Relaxed crystal structures

Fe7Ni5 (C2/m), relaxed in r2SCAN:
{"group": "C2/m", "cell": {"a": 15.028, "b": 5.015, "c": 4.377, "beta": 124.62}, "sites": [["Fe", "2a", 0, 0, 0], ["Fe", "4h", 0, 0.2514, 0.5], ["Fe", "8j", 0.1693, 0.2512, 0.5138], ["Ni", "2b", 0, 0.5, 0], ["Ni", "4i", 0.1668, 0, 0.0033], ["Ni", "4i", 0.3352, 0, -0.0025]]}
